Relaxed point defects in Sr2In2O5 (Ima2)

Each is one defect in a periodic cell, named by the atoms that it adds and removes. Nearby atoms may have rearranged, and its site needn't be the most stable one. Unless it was free, the lattice is the bulk crystal's, which may come from another functional.

Pd in place of one In atom (In19O50PdSr20, charge -1), loosely relaxed in r2SCAN:
90
Lattice="-7.9306 3.0332 8.7548 7.9306 3.0332 8.7548 -7.9306 9.0997 -2.9183" pbc="T T T"
O -2.21 3.49 -0.161
Sr -6.252 5.969 0.048
Pd -7.85 9.088 -0.007
O -7.677 7.658 1.43
O -8.151 10.532 1.407
O -0.16 1.486 1.512
O -4.023 8.427 2.139
O -2.216 5.585 2.621
O -5.76 5.652 2.651
Sr -1.698 3.155 2.922
Sr -9.615 8.976 2.906
Sr -1.725 9.245 2.939
Sr 1.686 2.778 2.968
Sr -6.26 9.211 2.988
In -3.966 6.509 3.066
O -7.699 7.58 4.343
O -8.167 10.651 4.34
O 0.268 4.566 4.365
O -0.253 7.51 4.399
O -3.956 6.821 5.146
O -11.883 11.392 5.122
O 2.202 2.511 5.55
O -2.185 3.477 5.497
O -10.165 8.618 5.518
O -2.198 9.522 5.507
O -5.749 3.548 5.557
O -5.748 9.503 5.641
In 0.012 3.034 5.791
Sr -6.222 5.972 5.839
In -7.975 9.103 5.806
In -0.023 9.106 5.823
Sr -1.735 5.914 5.913
Sr -9.646 6.221 5.927
Sr 1.665 6.234 5.886
Sr -6.238 11.936 5.89
In -3.98 2.647 5.978
In 3.959 3.427 6.023
In -11.919 9.502 6.016
Sr -1.72 11.942 5.994
In -3.941 8.697 6.157
O -8.297 4.483 7.327
O 0.243 4.526 7.276
O -7.803 7.61 7.278
O -0.278 7.644 7.319
O -8.272 10.577 7.26
O 0.312 10.639 7.326
O 3.931 3.749 8.109
O -11.923 9.91 8.095
O -2.665 11.323 8.135
O -3.971 8.181 8.191
O -5.82 5.663 8.284
O -2.187 5.561 8.532
O 2.193 6.589 8.462
O -5.838 11.569 8.482
O -9.971 12.611 8.547
In -7.944 6.037 8.725
In 0.002 6.065 8.744
In -7.903 12.118 8.737
Sr -6.233 3.221 8.79
Sr -1.729 3.175 8.831
Sr -9.652 8.971 8.804
Sr -6.196 9.151 8.802
Sr -1.756 9.245 8.83
In -11.855 11.899 8.814
In -4.077 12.473 8.927
In 3.922 5.663 8.975
In -4.045 6.177 9.136
O 0.369 4.584 10.196
O -7.667 7.497 10.22
O -0.239 7.538 10.249
O -8.228 10.628 10.229
O -7.62 13.635 10.224
O -4.811 4.185 10.549
O -3.986 12.833 11.01
O 3.927 5.342 11.072
O -3.962 6.841 11.14
O -5.751 9.593 11.39
O -2.201 9.61 11.384
In -7.936 9.08 11.644
In -0.034 9.114 11.648
Sr -1.717 5.916 11.739
Sr 1.676 6.254 11.728
Sr -6.261 11.978 11.734
In -3.977 8.76 11.904
O -7.698 13.656 13.123
O -0.283 7.655 13.162
O -3.985 8.42 14.003
O -2.214 5.581 14.27
O -5.767 11.671 14.328
In -0.023 6.073 14.582

Pd in place of one In atom (In19O50PdSr20, charge +1), relaxed in r2SCAN:
90
Lattice="-7.9306 3.0332 8.7548 7.9306 3.0332 8.7548 -7.9306 9.0997 -2.9183" pbc="T T T"
O -2.163 3.461 -0.248
O -5.892 9.463 -0.159
Pd -7.932 9.099 -0.053
O -7.713 7.663 1.349
O -8.146 10.53 1.358
O -0.197 1.478 1.481
O -3.961 8.386 2.292
O -5.763 5.632 2.583
O -2.199 5.591 2.606
Sr 1.688 2.851 2.943
Sr -1.69 3.18 2.919
Sr -9.613 8.946 2.88
Sr -6.246 9.245 2.875
Sr -1.705 9.25 2.946
In -3.972 6.441 3.106
O 0.251 4.555 4.331
O -0.258 7.535 4.35
O -7.671 7.566 4.287
O -8.203 10.641 4.292
O -3.961 6.768 5.198
O -11.901 11.435 5.212
O 2.192 2.562 5.518
O -5.734 3.503 5.521
O -2.175 3.466 5.503
O -10.116 8.62 5.547
O -5.738 9.571 5.51
O -2.195 9.591 5.581
In 0.015 3.04 5.784
Sr -6.228 5.91 5.847
In -7.922 9.102 5.753
In -0.024 9.098 5.786
Sr -1.697 5.896 5.859
Sr -9.631 6.213 5.881
Sr 1.701 6.23 5.86
Sr -6.221 11.977 5.865
Sr -1.679 12.003 5.892
In -3.963 2.659 6.04
In 3.965 3.413 6.031
In -3.975 8.709 6.019
In -11.885 9.488 6.011
O -7.672 7.61 7.239
O -8.157 10.598 7.24
O -8.174 4.492 7.31
O 0.259 4.533 7.262
O -0.245 7.665 7.288
O 0.193 10.661 7.307
O 3.972 3.742 8.123
O -3.968 8.396 8.116
O -11.9 9.805 8.11
O -2.191 5.598 8.431
O -5.671 11.658 8.449
O -10.185 12.604 8.447
O -5.729 5.576 8.495
O 2.191 6.537 8.464
O -2.04 11.772 8.599
In -7.897 6.061 8.698
In -0.006 6.076 8.707
In -7.929 12.128 8.702
Sr -6.252 3.164 8.812
Sr -1.697 3.191 8.775
Sr -9.624 8.926 8.764
Sr 1.692 8.949 8.756
Sr -6.227 9.257 8.781
Sr -1.691 9.285 8.775
In 3.962 5.68 8.945
In -3.953 6.461 8.95
In -11.927 11.709 8.968
In -3.934 12.556 8.984
O 0.237 4.591 10.2
O -7.676 7.509 10.188
O -0.269 7.567 10.183
O -8.184 10.632 10.163
O -7.681 13.592 10.202
O 3.967 5.36 11.041
O -3.968 6.761 11.045
O -3.973 12.843 11.065
O -2.199 9.567 11.345
O -5.74 9.562 11.387
In -7.934 9.087 11.614
In -0.022 9.093 11.621
Sr -1.707 5.909 11.715
Sr 1.693 6.237 11.7
Sr -6.234 11.969 11.716
In -3.963 8.702 11.869
O -0.25 7.623 13.127
O -7.673 13.686 13.141
O -3.962 8.39 13.964
O -2.189 5.593 14.295
O -5.763 11.698 14.351
In 0.003 6.059 14.553

Pd in place of one In atom (In19O50PdSr20, charge +3, atomic moments summing to 1.8 μB), relaxed in r2SCAN:
90
Lattice="-7.9306 3.0332 8.7548 7.9306 3.0332 8.7548 -7.9306 9.0997 -2.9183" pbc="T T T"
O -2.143 3.453 -0.239
O -5.883 9.481 -0.186
Pd -7.925 9.097 -0.071
O -7.685 7.672 1.329
O -8.158 10.478 1.36
O -0.203 1.468 1.481
O -3.959 8.386 2.274
O -5.774 5.642 2.582
O -2.183 5.596 2.604
Sr -1.705 3.184 2.917
Sr -9.635 8.944 2.9
Sr -6.218 9.246 2.881
Sr -1.723 9.253 2.938
In -3.967 6.444 3.088
O 0.259 4.554 4.319
O -0.245 7.539 4.328
O -7.686 7.561 4.286
O -8.195 10.645 4.304
O -3.965 6.771 5.177
O -11.892 11.436 5.189
O 2.184 2.57 5.506
O -5.738 3.497 5.525
O -2.154 3.462 5.492
O -5.745 9.562 5.503
O -10.103 8.629 5.558
O -2.177 9.583 5.575
In 0.023 3.039 5.775
Sr -6.211 5.913 5.845
Sr -1.719 5.905 5.845
In -7.916 9.102 5.751
In -0.022 9.098 5.776
Sr -9.639 6.213 5.878
Sr 1.731 6.23 5.855
Sr -6.197 11.98 5.861
Sr -1.7 12.007 5.867
In -3.952 2.657 6.019
In 3.966 3.421 6.013
In -3.967 8.708 6.003
In -11.885 9.495 6.001
O -7.672 7.622 7.242
O -8.162 4.506 7.296
O 0.261 4.533 7.261
O -0.234 7.685 7.296
O -8.143 10.591 7.253
O 0.219 10.704 7.288
O 3.971 3.75 8.102
O -3.961 8.399 8.097
O -11.899 9.808 8.097
O -2.183 5.603 8.414
O -5.679 11.67 8.444
O -10.166 12.596 8.447
O -5.741 5.597 8.503
O 2.185 6.536 8.467
O -2.038 11.757 8.561
In -7.895 6.064 8.694
In -0.009 6.077 8.694
Sr 1.711 8.949 8.745
In -7.92 12.132 8.695
Sr -6.216 3.182 8.797
Sr -1.714 3.195 8.778
Sr -9.645 8.934 8.759
Sr -6.195 9.264 8.772
Sr -1.71 9.274 8.766
In 3.965 5.679 8.935
In -3.947 6.468 8.933
In -11.923 11.709 8.952
In -3.928 12.557 8.97
O 0.233 4.597 10.207
O -7.678 7.515 10.18
O -0.266 7.549 10.191
O -8.176 10.64 10.151
O -7.688 13.592 10.193
O 3.974 5.36 11.027
O -3.963 6.767 11.027
O -3.962 12.841 11.047
O -2.181 9.564 11.331
O -5.744 9.562 11.375
In -7.924 9.09 11.611
In -0.021 9.094 11.607
Sr -6.215 5.894 11.688
Sr -1.722 5.905 11.715
Sr 1.717 6.235 11.691
Sr -6.205 11.974 11.712
In -3.96 8.707 11.849
O -0.233 7.626 13.118
O -7.67 13.705 13.133
O -3.951 8.393 13.94
O -2.171 5.609 14.307
O -5.772 11.709 14.349
In 0.011 6.066 14.546

Pd in place of one In atom (In19O50PdSr20, atomic moments summing to 1 μB), relaxed in r2SCAN:
90
Lattice="-7.9306 3.0332 8.7548 7.9306 3.0332 8.7548 -7.9306 9.0997 -2.9183" pbc="T T T"
O -5.677 9.531 -0.255
O -2.178 3.457 -0.244
Sr -6.233 5.961 0.005
Pd -7.932 9.099 -0.047
O -7.724 7.65 1.374
O -8.14 10.545 1.379
O -0.185 1.511 1.483
O -3.921 8.373 2.289
O -5.75 5.639 2.584
O -2.19 5.555 2.624
Sr -9.623 8.961 2.841
Sr -6.234 9.231 2.836
Sr 1.696 2.809 2.946
Sr -1.697 3.134 2.931
Sr -1.687 9.259 2.956
In -3.954 6.435 3.106
O 0.259 4.563 4.342
O -7.642 7.567 4.295
O -8.217 10.645 4.302
O -0.247 7.535 4.354
O -3.954 6.766 5.199
O -11.893 11.431 5.218
O -5.733 3.525 5.518
O -2.184 3.467 5.518
O -10.124 8.6 5.513
O -5.739 9.566 5.514
O -2.199 9.591 5.542
O 2.197 2.557 5.55
In -7.933 9.097 5.746
In 0.017 3.032 5.781
In -0.023 9.106 5.794
Sr -6.231 5.922 5.851
Sr -1.694 5.891 5.862
Sr -9.632 6.204 5.886
Sr 1.699 6.229 5.862
Sr -6.233 11.968 5.859
In -3.977 2.661 6.048
In 3.972 3.415 6.042
In -3.969 8.711 6.015
In -11.875 9.483 6.018
Sr -1.695 12.004 5.968
O -7.694 7.604 7.24
O -8.187 10.578 7.238
O -8.205 4.493 7.312
O 0.256 4.529 7.263
O -0.267 7.652 7.279
O 0.187 10.628 7.314
O 3.958 3.746 8.13
O -3.972 8.387 8.108
O -11.857 9.786 8.116
O -2.192 5.592 8.436
O 2.191 6.569 8.44
O -5.761 11.645 8.443
O -10.093 12.618 8.432
O -5.726 5.58 8.457
O -2.255 11.704 8.498
In -7.902 6.051 8.703
In 0 6.084 8.707
In -7.928 12.13 8.702
Sr -1.688 3.19 8.767
Sr -9.608 8.908 8.772
Sr -6.235 9.244 8.774
Sr -1.7 9.325 8.779
Sr -6.238 3.166 8.883
In -3.955 6.455 8.947
In 3.941 5.687 8.954
In -11.831 11.72 8.951
In -4.029 12.546 8.972
O 0.28 4.604 10.193
O -7.661 7.52 10.179
O -0.269 7.563 10.194
O -8.207 10.627 10.173
O -7.672 13.6 10.214
O 3.926 5.379 11.048
O -3.965 6.77 11.038
O -4.005 12.854 11.065
O -5.739 9.573 11.381
O -2.202 9.569 11.372
In -7.933 9.08 11.618
In -0.02 9.104 11.621
Sr -1.7 5.921 11.714
Sr 1.678 6.255 11.711
Sr -6.246 11.972 11.734
In -3.972 8.703 11.87
O -0.245 7.631 13.131
O -7.651 13.685 13.142
O -3.966 8.388 13.964
O -2.191 5.597 14.275
O -5.753 11.69 14.353
In 0.007 6.064 14.57

Pd in place of one In atom (In19O50PdSr20, charge +2, atomic moments summing to 0.9 μB), loosely relaxed in r2SCAN:
90
Lattice="-7.9306 3.0332 8.7548 7.9306 3.0332 8.7548 -7.9306 9.0997 -2.9183" pbc="T T T"
O -2.156 3.463 -0.248
O -5.886 9.483 -0.17
Pd -7.934 9.101 -0.054
O -7.676 7.647 1.339
O -8.162 10.497 1.38
O -0.194 1.459 1.461
O -3.963 8.382 2.286
O -5.77 5.625 2.596
O -2.192 5.589 2.602
Sr 1.692 2.855 2.947
Sr -1.692 3.174 2.927
Sr -9.624 8.953 2.889
Sr -1.722 9.25 2.949
Sr -6.236 9.25 2.873
In -3.971 6.439 3.1
O 0.255 4.554 4.335
O -0.256 7.541 4.342
O -7.684 7.565 4.287
O -8.201 10.65 4.316
O -3.965 6.767 5.189
O -11.9 11.435 5.202
O 2.185 2.569 5.521
O -5.741 3.498 5.527
O -2.171 3.47 5.502
O -5.749 9.563 5.509
O -10.111 8.625 5.559
O -2.19 9.582 5.576
In 0.014 3.042 5.785
In -7.923 9.104 5.756
In -0.024 9.099 5.788
Sr -6.215 5.911 5.853
Sr -1.714 5.904 5.858
Sr -9.644 6.213 5.882
Sr 1.714 6.22 5.867
Sr -6.207 11.981 5.868
Sr -1.683 11.998 5.888
In -3.96 2.656 6.032
In 3.963 3.419 6.028
In -3.975 8.707 6.015
In -11.892 9.491 6.006
O -7.676 7.614 7.235
O -8.171 4.512 7.292
O 0.254 4.52 7.282
O -0.241 7.67 7.298
O -8.152 10.591 7.254
O 0.215 10.664 7.305
O 3.975 3.745 8.119
O -3.962 8.399 8.112
O -11.899 9.805 8.104
O -2.192 5.599 8.431
O -5.741 5.588 8.493
O 2.185 6.537 8.473
O -5.681 11.662 8.452
O -10.181 12.597 8.452
O -2.047 11.764 8.578
In -7.902 6.063 8.702
In -0.011 6.073 8.703
In -7.931 12.127 8.704
Sr -6.241 3.167 8.82
Sr -1.715 3.19 8.784
Sr -9.641 8.934 8.767
Sr 1.698 8.957 8.75
Sr -6.21 9.257 8.783
Sr -1.686 9.284 8.768
In 3.963 5.681 8.942
In -3.958 6.464 8.946
In -11.935 11.707 8.962
In -3.932 12.555 8.978
O 0.228 4.59 10.22
O -7.681 7.513 10.183
O -0.269 7.543 10.204
O -8.181 10.639 10.158
O -7.693 13.587 10.208
O 3.972 5.36 11.038
O -3.971 6.763 11.042
O -3.97 12.84 11.058
O -2.189 9.566 11.344
O -5.746 9.562 11.382
In -7.931 9.087 11.622
In -0.022 9.092 11.61
Sr -1.725 5.902 11.721
Sr 1.708 6.225 11.7
Sr -6.219 11.971 11.72
In -3.965 8.706 11.859
O -0.239 7.626 13.123
O -7.672 13.703 13.138
O -3.958 8.392 13.953
O -2.181 5.604 14.307
O -5.768 11.693 14.342
In 0.003 6.065 14.554

Pd in place of one In atom (In19O50PdSr20, charge -3), loosely relaxed in r2SCAN:
90
Lattice="-7.9306 3.0332 8.7548 7.9306 3.0332 8.7548 -7.9306 9.0997 -2.9183" pbc="T T T"
O -5.813 9.563 -0.188
In -8.033 9.075 -0.099
Sr -6.25 5.982 0.016
O -0.491 1.518 1.394
O -7.746 7.621 1.443
O -8.293 10.552 1.407
O -3.958 8.428 2.216
O -5.696 5.625 2.549
O -2.221 5.623 2.544
Sr -1.715 3.21 2.941
In -7.883 6.049 2.892
In -0.033 6.049 2.893
Sr -9.661 8.902 2.895
Sr -6.248 9.254 2.867
In -3.957 6.506 3.099
O 0.404 4.471 4.233
O -8.3 10.646 4.292
O -7.642 7.496 4.38
O -0.278 7.482 4.394
O -3.959 6.875 5.141
O -11.887 11.332 5.12
O -5.782 9.557 5.41
O -2.135 9.556 5.406
O -5.705 3.62 5.505
O -2.212 3.625 5.498
O -10.123 8.581 5.453
Sr -6.202 11.956 5.643
Sr -1.711 11.954 5.645
In -0.014 3.039 5.723
In 3.972 3.45 5.765
Sr -9.541 6.212 5.835
Sr 1.626 6.211 5.834
In -7.942 9.121 5.754
In 0.026 9.12 5.754
O 2.139 2.543 5.912
In -3.956 2.687 5.991
In -3.958 8.837 5.975
In -11.888 9.426 5.982
Sr -6.056 6.017 6.177
Sr -1.863 6.02 6.183
O -8.094 4.555 7.204
O 0.178 4.564 7.196
O -8.285 10.616 7.212
O 0.37 10.625 7.201
O -7.691 7.669 7.28
O -0.224 7.679 7.29
O 3.974 3.74 8.042
O -3.957 8.526 7.975
O -11.889 9.88 8.05
O -10.163 6.61 8.379
O 2.246 6.61 8.383
O -5.693 11.514 8.463
O -2.223 11.514 8.454
O -10.034 12.594 8.565
In -8.068 6.069 8.712
In 0.152 6.068 8.713
In -7.812 12.107 8.657
Sr -6.176 3.239 8.77
Sr -1.739 3.238 8.779
In 3.973 5.642 8.844
O -5.985 5.686 8.805
Pd -3.958 5.698 8.769
O -1.931 5.683 8.808
Sr -9.599 9.014 8.773
Sr -6.102 9.066 8.837
Sr -1.814 9.067 8.842
In -3.957 12.483 8.846
In -11.889 11.833 8.874
O 0.505 4.542 10.142
O -7.818 7.581 10.168
O -0.096 7.571 10.178
O -8.103 10.663 10.207
O -7.558 13.595 10.153
O -3.956 12.895 10.945
O 3.974 5.334 10.964
Sr -6.144 5.944 11.401
Sr -1.77 5.943 11.408
O -5.691 9.469 11.397
O -2.226 9.469 11.395
Sr -6.185 11.937 11.645
Sr -9.599 12.288 11.625
Sr 1.732 6.242 11.694
In -3.959 8.665 12.116
O -3.959 6.586 12.265
O -0.385 7.516 12.997
O -7.55 13.668 13.037
O -3.958 8.614 14.242
O -5.724 11.615 14.211
In 0.027 6.071 14.478
O -2.125 5.577 14.66

Pd in place of one In atom (In19O50PdSr20, charge -2, atomic moments summing to 0.9 μB), loosely relaxed in r2SCAN:
90
Lattice="-7.9306 3.0332 8.7548 7.9306 3.0332 8.7548 -7.9306 9.0997 -2.9183" pbc="T T T"
O -5.785 9.585 -0.268
In -8.023 9.077 -0.097
Sr -6.243 5.978 0.027
O -0.464 1.512 1.386
O -7.731 7.633 1.444
O -8.271 10.565 1.396
O -3.965 8.419 2.232
O -5.714 5.618 2.572
O -2.216 5.619 2.569
Sr -1.72 3.205 2.944
In -7.901 6.057 2.888
In -0.027 6.056 2.889
Sr -9.657 8.901 2.89
Sr -6.25 9.247 2.907
Sr -1.68 9.248 2.909
In -3.965 6.487 3.096
O 0.379 4.5 4.261
O -8.264 10.636 4.295
O -7.654 7.503 4.385
O -0.276 7.493 4.394
O -3.966 6.817 5.151
O -11.893 11.443 5.17
O -10.147 8.617 5.446
O -5.719 3.597 5.534
O -2.211 3.599 5.526
O -5.77 9.531 5.497
O -2.161 9.53 5.492
In 0 3.034 5.731
Sr -6.184 11.948 5.662
Sr -1.742 11.947 5.666
In 3.965 3.454 5.756
In -7.965 9.123 5.766
In 0.034 9.122 5.766
O 2.142 2.531 5.908
Sr -9.582 6.232 5.853
Sr 1.652 6.231 5.853
In -3.963 2.675 5.998
In -3.965 8.75 6.005
In -11.896 9.493 5.986
Sr -6.15 6 6.07
Sr -1.782 6.003 6.075
O -8.106 4.551 7.215
O 0.171 4.558 7.208
O -8.292 10.617 7.219
O 0.364 10.624 7.211
O -7.722 7.669 7.278
O -0.208 7.676 7.285
O 3.968 3.75 8.031
O -3.964 8.278 8.025
O -11.896 9.871 8.065
O -10.168 6.608 8.402
O 2.238 6.607 8.404
O -5.693 11.507 8.462
O -2.236 11.506 8.451
O -10.075 12.616 8.487
In -8.068 6.077 8.71
Pd -3.965 6.125 8.687
In 0.138 6.076 8.711
In -7.836 12.111 8.659
Sr -6.244 3.248 8.756
Sr -1.683 3.248 8.762
O -5.959 5.722 8.765
O -1.972 5.722 8.769
Sr -9.618 9.011 8.783
Sr -6.141 9.068 8.823
Sr -1.789 9.067 8.829
In 3.966 5.64 8.862
In -11.896 11.816 8.896
In -3.964 12.484 8.867
O 0.466 4.539 10.135
O -7.59 13.606 10.144
O -7.81 7.583 10.173
O -0.119 7.576 10.18
O -8.13 10.672 10.206
O 3.967 5.331 10.982
O -3.963 12.884 10.97
Sr -6.174 5.954 11.435
Sr -1.753 5.952 11.446
O -5.7 9.473 11.373
O -2.231 9.471 11.373
Sr -6.201 11.936 11.642
Sr 1.723 6.237 11.697
In -3.966 8.667 12.092
O -3.966 6.587 12.235
O -0.372 7.543 13.024
O -7.599 13.662 13.043
O -3.965 8.611 14.218
O -5.715 11.651 14.202
In 0 6.067 14.486
O -2.142 5.565 14.65

C in place of one O atom (CIn20O49Sr20, charge -2), loosely relaxed in r2SCAN:
90
Lattice="-7.9306 3.0332 8.7548 7.9306 3.0332 8.7548 -7.9306 9.0997 -2.9183" pbc="T T T"
O -2.159 3.45 -0.152
In -8.153 9.021 -0.084
O -7.696 7.607 1.401
O -8.271 10.523 1.407
O 0.004 1.496 1.458
O -4.006 8.432 2.268
O -2.195 5.632 2.62
O -5.784 5.618 2.665
Sr -1.72 3.236 2.83
Sr -1.725 9.176 2.867
Sr 1.594 2.846 3.045
In -3.986 6.5 3.043
Sr -9.698 8.968 3.042
Sr -6.26 9.183 2.974
O 0.261 4.558 4.34
O -7.736 7.557 4.327
O -0.271 7.528 4.368
O -8.323 10.66 4.393
O -3.982 6.77 5.142
O -11.896 11.336 5.112
O -2.233 3.515 5.386
O -5.743 3.491 5.467
O -5.761 9.507 5.522
O -2.207 9.507 5.537
O -10.16 8.576 5.593
Sr -1.794 11.919 5.617
In 3.925 3.331 5.739
Sr -6.233 11.951 5.699
O 2.045 2.5 5.809
In -0.098 3.009 5.792
Sr -6.229 5.909 5.782
Sr -1.739 5.915 5.836
In -7.959 9.068 5.805
In -0.013 9.086 5.801
Sr -9.659 6.169 5.943
Sr 1.698 6.19 5.891
In -3.968 2.652 5.97
In -3.985 8.662 6.053
In -11.926 9.457 6.106
O 0.238 4.534 7.216
O -8.215 4.473 7.279
O -7.673 7.57 7.254
O -0.308 7.64 7.303
O -8.186 10.512 7.285
O 0.367 10.594 7.258
O 3.925 3.751 7.967
O -3.994 8.262 8.115
O -5.72 5.5 8.205
O -11.906 9.794 8.157
O -2.225 5.497 8.299
O -2.281 11.577 8.272
O -5.716 11.589 8.365
O 2.168 6.537 8.493
O -10.062 12.438 8.544
Sr -6.253 3.136 8.681
In -7.837 6.026 8.689
In -0.078 6.029 8.684
In -7.879 12.084 8.683
Sr -9.657 8.997 8.81
Sr 1.692 8.964 8.805
Sr -1.805 9.122 8.824
Sr -6.2 9.186 8.81
In -12.115 12.005 8.833
Sr -1.761 3.13 8.892
In 3.943 5.624 8.872
In -3.991 12.499 8.896
In -4.003 6.28 9.072
O 0.261 4.529 10.136
O -7.698 7.522 10.185
O -0.255 7.508 10.2
O -8.142 10.63 10.193
O -7.606 13.602 10.158
O 3.95 5.329 10.992
O -3.971 12.847 10.969
C -3.972 6.73 11.151
O -2.234 9.694 11.329
O -5.733 9.683 11.401
Sr 1.679 6.225 11.616
In -7.869 9.102 11.632
In -0.105 9.094 11.616
Sr -6.219 12.005 11.735
Sr -1.661 5.789 11.762
In -3.977 8.695 11.872
O -4.008 5.746 12.294
O -0.317 7.629 13.13
O -7.637 13.657 13.103
O -3.978 8.436 14.026
O -5.756 11.634 14.309
In 0.022 6.043 14.525
O -2.123 5.539 14.605

C in place of one O atom (CIn20O49Sr20), loosely relaxed in r2SCAN:
90
Lattice="-7.9306 3.0332 8.7548 7.9306 3.0332 8.7548 -7.9306 9.0997 -2.9183" pbc="T T T"
C -5.693 9.52 -0.218
In -8.011 9.159 -0.062
Sr -6.234 5.958 0.022
O -0.412 1.673 1.444
O -7.684 7.593 1.368
O -8.383 10.593 1.478
O -3.907 8.391 2.432
O -2.211 5.598 2.516
O -5.739 5.613 2.763
Sr -6.234 9.245 2.908
Sr -1.767 3.221 2.985
Sr -9.651 8.97 2.989
Sr -1.681 9.276 3.007
In -3.932 6.441 3.167
O 0.21 4.612 4.312
O -7.714 7.613 4.288
O -0.278 7.54 4.416
O -8.189 10.729 4.389
O -11.831 11.367 5.132
O -3.94 6.795 5.232
O 2.162 2.553 5.414
O -5.727 9.582 5.448
O -2.22 3.628 5.529
O -10.098 8.63 5.548
O -2.172 9.597 5.579
O -5.761 3.497 5.708
Sr -6.254 5.946 5.69
In -0.036 3.063 5.774
Sr -9.661 6.234 5.782
Sr 1.684 6.268 5.806
In -7.904 9.114 5.778
In 0.025 9.158 5.796
Sr -6.243 11.978 5.84
Sr -1.704 11.994 5.842
In -3.93 2.661 5.975
In 3.928 3.415 5.958
Sr -1.713 6.001 5.982
In -3.967 8.747 6.043
In -11.876 9.477 6.038
O 0.474 10.757 7.148
O 0.276 4.588 7.202
O -7.581 7.55 7.211
O -8.075 4.519 7.267
O -0.201 7.744 7.333
O -8.138 10.529 7.307
O 3.957 3.741 8.053
O -3.975 8.424 8.103
O -11.836 9.715 8.134
O -10.17 6.561 8.299
Sr -6.221 3.133 8.397
O 2.208 6.581 8.44
O -5.711 11.641 8.445
O -2.187 11.594 8.357
O -10.06 12.551 8.449
O -2.146 5.717 8.598
In -8.077 6.095 8.672
In 0.037 6.088 8.693
In -4.203 6.286 8.748
Sr -9.581 8.947 8.744
In -7.896 12.142 8.696
Sr -1.72 3.247 8.801
Sr -6.194 9.238 8.788
Sr -1.77 9.155 8.824
In 3.96 5.676 8.887
In -3.931 12.499 8.887
In -11.737 11.601 9.084
O 0.298 4.549 10.126
O -7.71 7.609 10.116
O -0.182 7.524 10.224
O -8.211 10.731 10.234
O -5.313 4.149 10.443
O 3.962 5.339 10.975
O -4.032 6.829 10.955
O -3.948 12.874 10.964
O -5.781 9.577 11.4
O -2.208 9.594 11.38
Sr -1.795 5.915 11.52
Sr 1.681 6.214 11.641
In -0.015 9.124 11.594
In -7.993 9.155 11.62
Sr -6.311 6.168 11.67
Sr -6.217 12.008 11.652
In -3.985 8.712 11.813
O 0.347 4.571 13.038
O -7.759 13.669 13.012
O -0.285 7.677 13.105
O -3.999 8.396 13.92
O -2.223 5.605 14.216
O -5.723 11.713 14.218
In -0.073 6.083 14.45

C in place of one O atom (CIn20O49Sr20, charge +2), loosely relaxed in r2SCAN:
90
Lattice="-7.9306 3.0332 8.7548 7.9306 3.0332 8.7548 -7.9306 9.0997 -2.9183" pbc="T T T"
O -2.175 3.489 -0.128
In -8.081 9.041 0
In -4.999 8.493 0.451
O -7.104 7.679 1.376
O 0.041 1.519 1.528
O -8.311 10.495 1.485
O -4.028 8.379 2.344
O -5.716 5.494 2.693
O -2.179 5.615 2.711
In -7.843 6.117 2.845
Sr -1.706 3.208 2.948
Sr -1.737 9.19 2.987
In -3.985 6.444 3.141
Sr -9.701 8.997 3.111
Sr -6.222 9.298 3.241
O 0.275 4.542 4.32
O -7.762 7.599 4.349
O -0.2 7.534 4.36
O -8.121 10.655 4.395
O -4.004 6.778 5.228
O -11.913 11.397 5.177
O 2.193 2.545 5.505
O -5.79 3.469 5.584
O -2.194 3.483 5.596
O -10.179 8.657 5.628
O -2.188 9.503 5.61
O -5.786 9.574 5.732
In 0.006 3.007 5.756
Sr -1.706 5.925 5.826
In 0.025 9.085 5.815
Sr -1.707 11.905 5.837
Sr -6.208 12.021 5.832
Sr -6.26 5.912 5.861
Sr -9.632 6.232 5.917
Sr 1.71 6.161 5.853
In -8.008 9.133 5.894
In -3.992 2.639 6.005
In 3.983 3.414 5.952
In -3.987 8.686 6.091
In -11.941 9.541 6.15
O -8.261 4.48 7.314
O 0.244 4.473 7.254
O -7.738 7.614 7.29
O -0.206 7.574 7.271
O 0.353 10.59 7.299
O -8.418 10.674 7.305
O 4.002 3.694 8.054
O -3.975 8.327 8.162
O -12.028 9.838 8.246
O -5.78 5.63 8.358
O -2.188 5.622 8.379
O -5.687 11.611 8.367
O -2.2 11.559 8.392
O 2.174 6.316 8.516
Sr -1.674 3.179 8.578
Sr -6.267 3.198 8.656
In -0.043 6.003 8.702
In -7.934 6.054 8.737
Sr 1.672 8.68 8.722
Sr -1.743 9.117 8.727
In -7.742 12.092 8.715
Sr -6.209 9.167 8.777
Sr -9.725 9.002 8.865
In 4.002 5.583 8.982
In -3.987 6.358 8.951
In -3.934 12.452 8.984
O 0.072 4.564 10.239
O -7.643 7.541 10.209
O -0.226 7.571 10.17
O -8.237 10.68 10.189
O -7.713 13.596 10.165
C -3.875 4.073 10.605
O -2.779 3.811 10.974
O -3.923 6.823 11.031
O -3.995 12.819 11.042
O 3.989 5.277 11.076
O -2.111 9.638 11.248
O -5.704 9.591 11.34
In -7.905 9.109 11.619
Sr -6.216 5.987 11.702
Sr -1.612 6.074 11.717
Sr 1.735 6.175 11.729
In -3.898 8.783 11.809
Sr -6.233 11.977 11.788
O -0.263 7.661 13.117
O -7.735 13.674 13.117
O -3.926 8.389 13.892
O -2.203 5.537 14.217
O -5.732 11.632 14.359
In -0.052 6.058 14.536
